Relaxed structures from a DFT study of the reaction GeCl2(g) → GeCl2* (addition to dangling bonds; the Ge atom bridges the two sites) at neighbouring atoms of two dimers in one row (bare Si and bare Si) on clean Si(001)-2×1

They can include metastable forms and reference structures, such as a clean host or a free molecule. Learned potentials proposed many of the starting structures, and made any amorphous part.

A slab (H32Si112), relaxed in r2SCAN+rVV10 with the first 64 atoms held:
144
Lattice="15.3748 0 0 0 15.3748 0 0 0 27.5" pbc="T T F"
H 1.922 0.789 6
H 5.766 0.789 6
H 9.609 0.789 6
H 13.453 0.789 6
H 1.922 3.055 6
H 5.766 3.055 6
H 9.609 3.055 6
H 13.453 3.055 6
H 1.922 4.633 6
H 5.766 4.633 6
H 9.609 4.633 6
H 13.453 4.633 6
H 1.922 6.899 6
H 5.766 6.899 6
H 9.609 6.899 6
H 13.453 6.899 6
H 1.922 8.476 6
H 5.766 8.476 6
H 9.609 8.476 6
H 13.453 8.476 6
H 1.922 10.742 6
H 5.766 10.742 6
H 9.609 10.742 6
H 13.453 10.742 6
H 1.922 12.32 6
H 5.766 12.32 6
H 9.609 12.32 6
H 13.453 12.32 6
H 1.922 14.586 6
H 5.766 14.586 6
H 9.609 14.586 6
H 13.453 14.586 6
Si 1.922 1.922 6.968
Si 5.766 1.922 6.968
Si 9.609 1.922 6.968
Si 13.453 1.922 6.968
Si 1.922 5.766 6.968
Si 5.766 5.766 6.968
Si 9.609 5.766 6.968
Si 13.453 5.766 6.968
Si 1.922 9.609 6.968
Si 5.766 9.609 6.968
Si 9.609 9.609 6.968
Si 13.453 9.609 6.968
Si 1.922 13.453 6.968
Si 5.766 13.453 6.968
Si 9.609 13.453 6.968
Si 13.453 13.453 6.968
Si 0 1.922 8.327
Si 3.844 1.922 8.327
Si 7.687 1.922 8.327
Si 11.531 1.922 8.327
Si 0 5.766 8.327
Si 3.844 5.766 8.327
Si 7.687 5.766 8.327
Si 11.531 5.766 8.327
Si 0 9.609 8.327
Si 3.844 9.609 8.327
Si 7.687 9.609 8.327
Si 11.531 9.609 8.327
Si 0 13.453 8.327
Si 3.844 13.453 8.327
Si 7.687 13.453 8.327
Si 11.531 13.453 8.327
Si 3.859 0 9.686
Si 7.622 0 9.682
Si 11.547 0 9.685
Si 15.31 0 9.682
Si 3.909 3.844 9.681
Si 7.671 3.844 9.685
Si 11.596 3.844 9.682
Si 15.359 3.844 9.685
Si 3.859 7.687 9.685
Si 7.622 7.687 9.682
Si 11.547 7.687 9.686
Si 15.31 7.687 9.682
Si 3.909 11.531 9.681
Si 7.672 11.531 9.685
Si 11.596 11.531 9.682
Si 15.359 11.531 9.685
Si 1.889 0.002 10.941
Si 9.577 -0.001 10.939
Si 1.955 3.846 10.939
Si 9.641 3.844 10.94
Si 1.89 7.688 10.94
Si 9.576 7.687 10.94
Si 1.954 11.533 10.939
Si 9.642 11.532 10.94
Si 5.737 0 11.142
Si 13.424 0 11.142
Si 5.795 3.844 11.142
Si 13.482 3.844 11.142
Si 5.736 7.687 11.142
Si 13.424 7.687 11.142
Si 5.795 11.531 11.142
Si 13.482 11.531 11.142
Si 1.92 1.925 12.267
Si 9.61 1.922 12.264
Si 1.92 5.766 12.268
Si 9.611 5.766 12.268
Si 1.921 9.611 12.265
Si 9.61 9.609 12.266
Si 1.922 13.454 12.268
Si 9.609 13.453 12.268
Si 5.765 1.922 12.55
Si 13.452 1.922 12.551
Si 5.765 5.765 12.551
Si 13.453 5.765 12.551
Si 5.765 9.609 12.551
Si 13.453 9.608 12.551
Si 5.765 13.453 12.551
Si 13.452 13.452 12.551
Si 0.106 1.814 13.804
Si 7.796 1.817 13.798
Si 3.736 2.029 13.801
Si 11.422 2.027 13.801
Si 3.737 5.656 13.803
Si 11.425 5.658 13.805
Si 0.106 5.87 13.804
Si 7.793 5.875 13.804
Si 0.107 9.501 13.803
Si 7.794 9.502 13.802
Si 3.736 9.716 13.801
Si 11.423 9.714 13.802
Si 3.738 13.344 13.804
Si 11.424 13.344 13.805
Si 0.106 13.558 13.804
Si 7.794 13.56 13.803
Si 2.852 -0.001 14.534
Si 0.991 3.841 14.54
Si 8.68 3.847 14.534
Si 2.852 7.685 14.534
Si 10.539 7.686 14.539
Si 0.993 11.53 14.538
Si 8.679 11.531 14.537
Si 10.538 15.372 14.536
Si 0.629 -0.001 15.261
Si 8.316 0.002 15.258
Si 3.216 3.842 15.264
Si 10.903 3.842 15.262
Si 0.629 7.686 15.26
Si 8.314 7.689 15.264
Si 3.217 11.529 15.264
Si 10.902 11.528 15.262

A slab (Cl2GeH34Si112), relaxed in r2SCAN+rVV10 with the first 64 atoms held:
149
Lattice="15.3748 0 0 0 15.3748 0 0 0 27.5" pbc="T T F"
H 1.922 0.789 6
H 5.766 0.789 6
H 9.609 0.789 6
H 13.453 0.789 6
H 1.922 3.055 6
H 5.766 3.055 6
H 9.609 3.055 6
H 13.453 3.055 6
H 1.922 4.633 6
H 5.766 4.633 6
H 9.609 4.633 6
H 13.453 4.633 6
H 1.922 6.899 6
H 5.766 6.899 6
H 9.609 6.899 6
H 13.453 6.899 6
H 1.922 8.476 6
H 5.766 8.476 6
H 9.609 8.476 6
H 13.453 8.476 6
H 1.922 10.742 6
H 5.766 10.742 6
H 9.609 10.742 6
H 13.453 10.742 6
H 1.922 12.32 6
H 5.766 12.32 6
H 9.609 12.32 6
H 13.453 12.32 6
H 1.922 14.586 6
H 5.766 14.586 6
H 9.609 14.586 6
H 13.453 14.586 6
Si 1.922 1.922 6.968
Si 5.766 1.922 6.968
Si 9.609 1.922 6.968
Si 13.453 1.922 6.968
Si 1.922 5.766 6.968
Si 5.766 5.766 6.968
Si 9.609 5.766 6.968
Si 13.453 5.766 6.968
Si 1.922 9.609 6.968
Si 5.766 9.609 6.968
Si 9.609 9.609 6.968
Si 13.453 9.609 6.968
Si 1.922 13.453 6.968
Si 5.766 13.453 6.968
Si 9.609 13.453 6.968
Si 13.453 13.453 6.968
Si 0 1.922 8.327
Si 3.844 1.922 8.327
Si 7.687 1.922 8.327
Si 11.531 1.922 8.327
Si 0 5.766 8.327
Si 3.844 5.766 8.327
Si 7.687 5.766 8.327
Si 11.531 5.766 8.327
Si 0 9.609 8.327
Si 3.844 9.609 8.327
Si 7.687 9.609 8.327
Si 11.531 9.609 8.327
Si 0 13.453 8.327
Si 3.844 13.453 8.327
Si 7.687 13.453 8.327
Si 11.531 13.453 8.327
Si 15.309 0.002 9.68
Si 3.905 3.846 9.687
Si 7.669 3.846 9.694
Si 15.348 3.844 9.69
Si 11.571 3.851 9.703
Si 3.858 7.681 9.677
Si 7.635 7.686 9.678
Si 11.572 7.675 9.667
Si 15.323 7.683 9.676
Si 3.898 11.538 9.672
Si 7.664 11.534 9.677
Si 11.603 11.541 9.669
Si 15.364 11.534 9.682
Si 3.866 15.372 9.694
Si 7.628 15.37 9.696
Si 11.528 15.369 9.699
Si 1.888 0.005 10.938
Si 1.947 3.847 10.942
Si 1.897 7.69 10.941
Si 9.61 7.657 10.908
Si 1.953 11.536 10.942
Si 9.645 11.553 10.908
Si 9.614 3.86 10.991
Si 9.566 15.347 10.991
Si 13.419 0.006 11.136
Si 5.737 7.675 11.121
Si 13.443 7.674 11.128
Si 13.486 11.536 11.13
Si 5.777 11.551 11.121
Si 5.793 3.844 11.153
Si 13.467 3.848 11.153
Si 5.746 15.365 11.165
Si 9.708 9.606 12.138
Si 1.915 1.925 12.267
Si 9.595 1.915 12.296
Si 1.917 5.769 12.27
Si 9.603 5.799 12.323
Si 1.943 9.613 12.266
Si 9.551 13.407 12.325
Si 1.911 13.46 12.267
Si 5.737 9.613 12.479
Si 13.495 9.603 12.512
Si 13.455 13.459 12.536
Si 5.761 1.922 12.567
Si 13.444 1.92 12.559
Si 5.753 5.774 12.563
Si 13.442 5.768 12.565
Si 5.769 13.438 12.587
Si 7.855 9.611 13.501
Si 11.458 9.602 13.705
Si 0.102 1.821 13.806
Si 7.783 1.813 13.832
Si 3.727 2.033 13.807
Si 11.416 2.02 13.825
Si 3.726 5.661 13.809
Si 11.404 5.724 13.822
Si 0.104 5.882 13.808
Si 0.124 9.497 13.789
Si 3.753 9.721 13.808
Si 3.723 13.348 13.804
Si 11.423 13.398 13.785
Si 0.096 13.572 13.803
Si 7.757 5.849 13.872
Si 7.777 13.459 13.906
Si 2.844 0.002 14.539
Si 0.986 3.851 14.541
Si 2.863 7.697 14.548
Si 0.98 11.537 14.516
Si 10.492 0.011 14.569
Si 8.7 3.829 14.586
Si 8.472 7.863 14.945
Si 8.396 11.374 14.95
Si 10.866 7.716 14.964
Si 10.796 11.463 14.976
Si 10.917 3.865 15.233
Si 3.191 11.534 15.249
Si 0.62 0.007 15.265
Si 3.21 3.847 15.27
Si 0.634 7.696 15.268
Si 8.283 15.353 15.266
H 11.365 7.788 16.367
H 11.334 11.444 16.366
Ge 7.85 9.587 16.608
Cl 5.689 9.469 16.939
Cl 8.75 9.6 18.587

A slab (Cl2GeH32Si112), relaxed in r2SCAN+rVV10 with the first 64 atoms held:
147
Lattice="15.3748 0 0 0 15.3748 0 0 0 27.5" pbc="T T F"
H 1.922 0.789 6
H 5.766 0.789 6
H 9.609 0.789 6
H 13.453 0.789 6
H 1.922 3.055 6
H 5.766 3.055 6
H 9.609 3.055 6
H 13.453 3.055 6
H 1.922 4.633 6
H 5.766 4.633 6
H 9.609 4.633 6
H 13.453 4.633 6
H 1.922 6.899 6
H 5.766 6.899 6
H 9.609 6.899 6
H 13.453 6.899 6
H 1.922 8.476 6
H 5.766 8.476 6
H 9.609 8.476 6
H 13.453 8.476 6
H 1.922 10.742 6
H 5.766 10.742 6
H 9.609 10.742 6
H 13.453 10.742 6
H 1.922 12.32 6
H 5.766 12.32 6
H 9.609 12.32 6
H 13.453 12.32 6
H 1.922 14.586 6
H 5.766 14.586 6
H 9.609 14.586 6
H 13.453 14.586 6
Si 1.922 1.922 6.968
Si 5.766 1.922 6.968
Si 9.609 1.922 6.968
Si 13.453 1.922 6.968
Si 1.922 5.766 6.968
Si 5.766 5.766 6.968
Si 9.609 5.766 6.968
Si 13.453 5.766 6.968
Si 1.922 9.609 6.968
Si 5.766 9.609 6.968
Si 9.609 9.609 6.968
Si 13.453 9.609 6.968
Si 1.922 13.453 6.968
Si 5.766 13.453 6.968
Si 9.609 13.453 6.968
Si 13.453 13.453 6.968
Si 0 1.922 8.327
Si 3.844 1.922 8.327
Si 7.687 1.922 8.327
Si 11.531 1.922 8.327
Si 0 5.766 8.327
Si 3.844 5.766 8.327
Si 7.687 5.766 8.327
Si 11.531 5.766 8.327
Si 0 9.609 8.327
Si 3.844 9.609 8.327
Si 7.687 9.609 8.327
Si 11.531 9.609 8.327
Si 0 13.453 8.327
Si 3.844 13.453 8.327
Si 7.687 13.453 8.327
Si 11.531 13.453 8.327
Si 15.309 0.001 9.678
Si 3.904 3.845 9.686
Si 7.666 3.846 9.692
Si 15.349 3.844 9.688
Si 11.569 3.851 9.703
Si 3.858 7.68 9.676
Si 7.639 7.687 9.682
Si 11.571 7.675 9.668
Si 15.325 7.683 9.676
Si 3.898 11.539 9.671
Si 7.668 11.535 9.68
Si 11.602 11.541 9.671
Si 15.365 11.534 9.681
Si 3.866 15.373 9.693
Si 7.626 15.37 9.693
Si 11.527 15.368 9.699
Si 1.888 0.005 10.937
Si 1.947 3.846 10.942
Si 1.898 7.689 10.941
Si 9.614 7.662 10.918
Si 1.954 11.536 10.942
Si 9.648 11.561 10.92
Si 9.61 3.863 10.99
Si 9.563 15.349 10.988
Si 13.421 0.006 11.133
Si 13.469 3.844 11.149
Si 5.735 7.673 11.12
Si 13.444 7.672 11.126
Si 13.487 11.536 11.128
Si 5.776 11.552 11.119
Si 5.791 3.843 11.151
Si 5.744 15.365 11.164
Si 9.704 9.612 12.154
Si 1.915 1.924 12.267
Si 9.588 1.918 12.288
Si 1.918 5.769 12.269
Si 9.6 5.802 12.331
Si 1.944 9.613 12.266
Si 9.548 13.415 12.338
Si 1.913 13.461 12.265
Si 5.729 9.613 12.472
Si 13.507 9.602 12.508
Si 13.467 13.459 12.533
Si 5.759 1.921 12.565
Si 13.446 1.917 12.555
Si 5.752 5.771 12.562
Si 13.451 5.765 12.56
Si 5.768 13.44 12.587
Si 7.837 9.612 13.5
Si 11.483 9.597 13.712
Si 0.102 1.816 13.806
Si 7.78 1.807 13.831
Si 3.725 2.031 13.808
Si 11.412 2.007 13.807
Si 3.726 5.659 13.809
Si 11.419 5.697 13.815
Si 0.107 5.88 13.808
Si 0.129 9.494 13.791
Si 3.753 9.721 13.808
Si 3.723 13.349 13.804
Si 11.443 13.404 13.788
Si 0.102 13.573 13.803
Si 7.753 5.846 13.874
Si 7.772 13.462 13.914
Si 2.841 0.002 14.544
Si 0.986 3.847 14.538
Si 2.865 7.696 14.547
Si 0.982 11.536 14.517
Si 10.492 0.001 14.563
Si 8.694 3.823 14.58
Si 10.846 7.697 14.892
Si 8.469 7.861 14.938
Si 8.386 11.375 14.946
Si 10.776 11.47 14.917
Si 10.914 3.844 15.221
Si 0.616 0.005 15.273
Si 3.208 3.844 15.269
Si 0.636 7.693 15.271
Si 3.193 11.534 15.251
Si 8.283 15.354 15.275
Ge 7.866 9.583 16.61
Cl 5.702 9.463 16.934
Cl 8.763 9.596 18.589
